Relaxed crystal structures

FeCo4Ni4 (I4/mmm), relaxed in r2SCAN:
{"group": "I4/mmm", "cell": {"a": 7.433, "c": 3.502}, "sites": [["Fe", "2a", 0, 0, 0], ["Ni", "8h", 0.3325, 0.3325, 0], ["Co", "8i", 0.3377, 0, 0]]}

Fe2Co5Ni5 (Pmm2), relaxed in r2SCAN:
{"group": "Pmm2", "cell": {"a": 3.51, "b": 3.47, "c": 10.666}, "sites": [["Ni", "1a", 0, 0, 0], ["Ni", "1d", 0.5, 0.5, -0.0004], ["Fe", "1c", 0.5, 0, 0.1697], ["Co", "1b", 0, 0.5, 0.1683], ["Ni", "1a", 0, 0, 0.3367], ["Ni", "1d", 0.5, 0.5, 0.3362], ["Fe", "1c", 0.5, 0, 0.5038], ["Co", "1b", 0, 0.5, 0.5044], ["Co", "1a", 0, 0, 0.6748], ["Ni", "1d", 0.5, 0.5, 0.6735], ["Co", "1c", 0.5, 0, 0.8349], ["Co", "1b", 0, 0.5, 0.835]]}
